Relaxed surfaces of Hf2ZrP (Cmcm)

Miller indices refer to the conventional cell with roughly a = 3.6 Å, b = 10.4 Å, c = 8.3 Å. A slab's termination, or an adsorbate's site, needn't be the most stable one. Unless it was free, the lattice is the bulk crystal's, which may come from another functional.

A (010) slab (8 Hf, 4 P and 4 Zr atoms), relaxed in r2SCAN:
16
Lattice="3.5949 0 0 0 8.3069 0 0 0 24.1173" pbc="T T F"
Zr 0 2.077 7.638
Hf 1.797 4.506 8.29
Hf 1.797 7.954 8.29
P 0 6.23 9.357
P 1.797 2.077 9.64
Hf 0 0.376 10.597
Hf 0 3.777 10.597
Zr 1.797 6.23 11.461
Zr 1.797 2.077 12.657
Hf 0 4.53 13.52
Hf 0 7.931 13.52
P 1.797 6.23 14.478
P 0 2.077 14.761
Hf 1.797 0.353 15.828
Hf 1.797 3.801 15.828
Zr 0 6.23 16.48

A (010) slab with Zr2 beyond the crystal's formula (16 Hf, 8 P and 10 Zr atoms), relaxed in r2SCAN:
34
Lattice="3.5949 0 0 0 16.6139 0 0 0 26.6553" pbc="T T F"
Zr 0 14.516 7.883
Zr 0 2.021 8.881
Zr 0 10.442 8.91
Hf 1.797 4.501 9.513
Hf 1.797 7.971 9.537
Hf 1.797 12.852 9.61
Hf 1.797 16.21 9.583
P 0 6.234 10.584
P 0 14.535 10.641
P 1.797 2.081 10.88
P 1.797 10.382 10.914
Hf 0 3.787 11.827
Hf 0 0.386 11.881
Hf 0 8.678 11.859
Hf 0 12.071 11.914
Zr 1.797 6.23 12.7
Zr 1.797 14.537 12.738
Zr 1.797 2.076 13.917
Zr 1.797 10.384 13.956
Hf 0 4.543 14.742
Hf 0 7.936 14.796
Hf 0 12.827 14.828
Hf 0 16.227 14.774
P 1.797 6.232 15.741
P 1.797 14.533 15.776
P 0 2.078 16.014
P 0 10.379 16.071
Hf 1.797 3.762 17.045
Hf 1.797 0.404 17.072
Hf 1.797 8.643 17.119
Hf 1.797 12.113 17.143
Zr 0 6.172 17.746
Zr 0 14.593 17.774
Zr 0 2.098 18.772

A (010) slab with Zr2 beyond the crystal's formula (8 Hf, 4 P and 6 Zr atoms), relaxed in r2SCAN:
18
Lattice="3.5949 0 0 0 8.3069 0 0 0 26.6553" pbc="T T F"
Zr 0 6.23 7.851
Zr 0 2.077 8.876
Hf 1.797 4.54 9.563
Hf 1.797 7.92 9.563
P 0 6.23 10.605
P 1.797 2.077 10.894
Hf 0 0.379 11.876
Hf 0 3.775 11.876
Zr 1.797 6.23 12.709
Zr 1.797 2.077 13.947
Hf 0 4.532 14.78
Hf 0 7.928 14.78
P 1.797 6.23 15.761
P 0 2.077 16.051
Hf 1.797 0.387 17.092
Hf 1.797 3.767 17.092
Zr 0 6.23 17.779
Zr 0 2.077 18.804

A (010) slab with Zr2 beyond the crystal's formula (20 Hf, 10 P and 12 Zr atoms), relaxed in r2SCAN:
42
Lattice="3.5949 0 0 0 16.6139 0 0 0 30.1786" pbc="T T F"
P 0 10.398 7.819
Hf 1.797 8.666 8.427
Hf 1.797 12.127 8.438
Zr 0 6.202 9.47
Zr 0 14.582 9.492
Zr 0 2.069 10.624
Zr 0 10.396 10.573
Hf 1.797 4.544 11.296
Hf 1.797 7.908 11.339
Hf 1.797 16.221 11.322
Hf 1.797 12.872 11.358
P 0 6.22 12.332
P 0 14.552 12.365
P 1.797 2.076 12.628
P 1.797 10.389 12.708
Hf 0 0.389 13.627
Hf 0 3.769 13.601
Hf 0 8.669 13.659
Hf 0 12.099 13.682
Zr 1.797 6.23 14.442
Zr 1.797 14.539 14.473
Zr 1.797 2.075 15.706
Zr 1.797 10.384 15.736
Hf 0 4.515 16.496
Hf 0 7.945 16.52
Hf 0 12.845 16.577
Hf 0 16.225 16.552
P 1.797 6.225 17.47
P 1.797 14.538 17.55
P 0 2.062 17.813
P 0 10.394 17.846
Hf 1.797 3.741 18.82
Hf 1.797 8.706 18.84
Hf 1.797 0.393 18.857
Hf 1.797 12.07 18.882
Zr 0 6.218 19.606
Zr 0 14.545 19.554
Zr 0 2.032 20.687
Zr 0 10.412 20.708
Hf 1.797 4.486 21.741
Hf 1.797 7.948 21.752
P 0 6.216 22.36

A (010) slab (8 Hf, 4 P and 4 Zr atoms), relaxed in r2SCAN:
16
Lattice="3.5949 0 0 0 8.3069 0 0 0 24.9854" pbc="T T F"
P 0 2.077 7.743
Hf 1.797 0.331 8.324
Hf 1.797 3.822 8.324
Zr 0 6.23 9.501
Zr 0 2.077 10.492
Hf 1.797 4.552 11.317
Hf 1.797 7.908 11.317
P 0 6.23 12.389
P 1.797 2.077 12.596
Hf 0 0.399 13.669
Hf 0 3.755 13.669
Zr 1.797 6.23 14.494
Zr 1.797 2.077 15.485
Hf 0 4.485 16.661
Hf 0 7.976 16.661
P 1.797 6.23 17.242

A (010) slab with P2 beyond the crystal's formula (20 Hf, 12 P and 10 Zr atoms), relaxed in r2SCAN:
42
Lattice="3.5949 0 0 0 16.6139 0 0 0 29.3105" pbc="T T F"
Zr 0 10.408 7.706
Hf 1.797 7.957 8.376
Hf 1.797 12.842 8.399
P 0 6.28 9.405
P 0 14.492 9.462
P 1.797 10.399 9.669
P 1.797 2.062 9.87
Hf 0 0.314 10.427
Hf 0 3.825 10.381
Hf 0 8.717 10.664
Hf 0 12.064 10.693
Zr 1.797 6.257 11.46
Zr 1.797 14.502 11.523
Zr 1.797 2.052 12.646
Zr 1.797 10.408 12.765
Hf 0 4.511 13.397
Hf 0 7.95 13.509
Hf 0 16.23 13.479
Hf 0 12.841 13.585
P 1.797 6.209 14.414
P 1.797 14.556 14.534
P 0 2.058 14.776
P 0 10.405 14.896
Hf 1.797 3.773 15.726
Hf 1.797 0.384 15.832
Hf 1.797 8.664 15.801
Hf 1.797 12.103 15.913
Zr 0 6.206 16.546
Zr 0 14.562 16.664
Zr 0 2.112 17.788
Zr 0 10.356 17.851
Hf 1.797 4.55 18.617
Hf 1.797 7.896 18.646
Hf 1.797 12.789 18.93
Hf 1.797 16.3 18.883
P 0 14.552 19.44
P 0 6.215 19.642
P 1.797 2.122 19.849
P 1.797 10.334 19.906
Hf 0 3.772 20.911
Hf 0 8.657 20.935
Zr 1.797 6.206 21.605

A (010) slab with P2 beyond the crystal's formula (16 Hf, 10 P and 8 Zr atoms), relaxed in r2SCAN:
34
Lattice="7.1899 0 0 0 8.3069 0 0 0 25.7872" pbc="T T F"
P 7.187 6.23 7.937
P 1.8 2.077 8.14
P 5.388 2.077 8.139
Hf 0 0.348 8.68
Hf 3.594 0.365 8.736
Hf 0 3.806 8.68
Hf 3.594 3.789 8.736
Zr 1.803 6.23 9.812
Zr 5.39 6.23 9.826
Zr 1.804 2.077 10.932
Zr 5.385 2.077 10.921
Hf 0.001 4.547 11.738
Hf 3.592 4.531 11.721
Hf 0.001 7.913 11.738
Hf 3.592 7.93 11.721
P 1.801 6.23 12.76
P 5.387 6.23 12.755
P 3.6 2.077 13.032
P 7.186 2.077 13.028
Hf 1.797 0.394 14.05
Hf 1.797 3.76 14.05
Hf 5.395 0.377 14.067
Hf 5.395 3.776 14.067
Zr 3.603 6.23 14.866
Zr 7.183 6.23 14.855
Zr 3.597 2.077 15.961
Zr 7.185 2.077 15.975
Hf 1.798 4.501 17.107
Hf 5.394 4.518 17.052
Hf 5.394 7.942 17.052
Hf 1.798 7.959 17.107
P 3.599 6.23 17.648
P 7.187 6.23 17.647
P 1.801 2.077 17.85

A (010) slab with Hf4Zr2 beyond the crystal's formula (24 Hf, 10 P and 12 Zr atoms), relaxed in r2SCAN:
46
Lattice="7.1899 0 0 0 8.3069 0 0 0 30.1786" pbc="T T F"
P 0 2.077 7.728
Hf 1.908 0.421 8.402
Hf 5.282 0.421 8.402
Hf 1.908 3.733 8.402
Hf 5.282 3.733 8.402
Zr 3.595 6.23 9.34
Zr 0 6.23 9.438
Zr 0 2.077 10.505
Zr 3.595 2.077 10.541
Hf 1.8 4.541 11.317
Hf 5.39 4.541 11.317
Hf 1.8 7.92 11.317
Hf 5.39 7.92 11.317
P 0 6.23 12.328
P 3.595 6.23 12.335
P 1.787 2.077 12.677
P 5.403 2.077 12.677
Hf 0 0.358 13.646
Hf 3.595 0.376 13.644
Hf 0 3.795 13.646
Hf 3.595 3.777 13.644
Zr 1.795 6.23 14.458
Zr 5.395 6.23 14.458
Zr 1.795 2.077 15.721
Zr 5.395 2.077 15.721
Hf 0 4.512 16.532
Hf 3.595 4.53 16.535
Hf 0 7.948 16.532
Hf 3.595 7.931 16.535
P 1.787 6.23 17.501
P 5.403 6.23 17.501
P 3.595 2.077 17.844
P 0 2.077 17.85
Hf 1.8 0.387 18.862
Hf 5.39 0.387 18.862
Hf 1.8 3.766 18.862
Hf 5.39 3.766 18.862
Zr 3.595 6.23 19.637
Zr 0 6.23 19.673
Zr 0 2.077 20.74
Zr 3.595 2.077 20.839
Hf 1.908 4.574 21.776
Hf 5.282 4.574 21.776
Hf 1.908 7.886 21.776
Hf 5.282 7.886 21.776
P 0 6.23 22.45

A (010) slab with Hf2P2 beyond the crystal's formula (22 Hf, 12 P and 10 Zr atoms), relaxed in r2SCAN:
44
Lattice="3.5949 0 0 0 16.6139 0 0 0 29.3105" pbc="T T F"
Zr 0 10.451 7.676
Hf 1.797 7.966 8.274
Hf 1.797 4.627 8.388
Hf 1.797 12.873 8.385
P 0 6.294 9.384
P 0 14.533 9.439
P 1.797 10.434 9.649
P 1.797 2.121 9.78
Hf 0 0.375 10.403
Hf 0 3.82 10.595
Hf 0 8.723 10.599
Hf 0 12.096 10.668
Zr 1.797 6.273 11.464
Zr 1.797 14.542 11.493
Zr 1.797 2.029 12.664
Zr 1.797 10.387 12.723
Hf 0 4.513 13.476
Hf 0 7.948 13.506
Hf 0 12.844 13.543
Hf 0 16.24 13.467
P 1.797 6.224 14.449
P 1.797 14.566 14.501
P 0 2.048 14.81
P 0 10.39 14.862
Hf 1.797 0.374 15.843
Hf 1.797 3.77 15.767
Hf 1.797 8.666 15.805
Hf 1.797 12.101 15.834
Zr 0 6.227 16.588
Zr 0 14.585 16.646
Zr 0 2.072 17.817
Zr 0 10.341 17.846
Hf 1.797 4.518 18.642
Hf 1.797 7.891 18.711
Hf 1.797 12.794 18.716
Hf 1.797 16.239 18.908
P 0 14.493 19.53
P 0 6.18 19.662
P 1.797 2.081 19.872
P 1.797 10.32 19.927
Hf 0 3.741 20.926
Hf 0 11.987 20.923
Hf 0 8.648 21.037
Zr 1.797 6.163 21.634

A (010) slab with Hf4Zr4 beyond the crystal's formula (20 Hf, 8 P and 12 Zr atoms), relaxed in r2SCAN:
40
Lattice="3.5949 0 0 0 16.6139 0 0 0 28.2658" pbc="T T F"
Hf 0 8.855 7.567
Hf 0 11.98 7.593
Zr 1.797 6.464 8.462
Zr 1.797 14.342 8.522
Zr 1.797 2.049 9.636
Zr 1.797 10.41 9.655
Hf 0 4.558 10.252
Hf 0 16.191 10.324
Hf 0 7.945 10.42
Hf 0 12.854 10.473
P 1.797 6.222 11.34
P 1.797 14.549 11.434
P 0 2.067 11.631
P 0 10.401 11.805
Hf 1.797 3.77 12.584
Hf 1.797 0.39 12.652
Hf 1.797 8.673 12.722
Hf 1.797 12.101 12.785
Zr 0 6.223 13.451
Zr 0 14.547 13.544
Zr 0 2.067 14.721
Zr 0 10.391 14.815
Hf 1.797 4.513 15.481
Hf 1.797 7.941 15.544
Hf 1.797 16.224 15.614
Hf 1.797 12.844 15.682
P 0 6.213 16.461
P 0 14.546 16.635
P 1.797 2.065 16.832
P 1.797 10.392 16.925
Hf 0 3.76 17.793
Hf 0 8.669 17.846
Hf 0 0.423 17.942
Hf 0 12.056 18.014
Zr 1.797 6.204 18.611
Zr 1.797 14.565 18.629
Zr 1.797 2.272 19.744
Zr 1.797 10.15 19.804
Hf 0 4.634 20.673
Hf 0 7.759 20.699
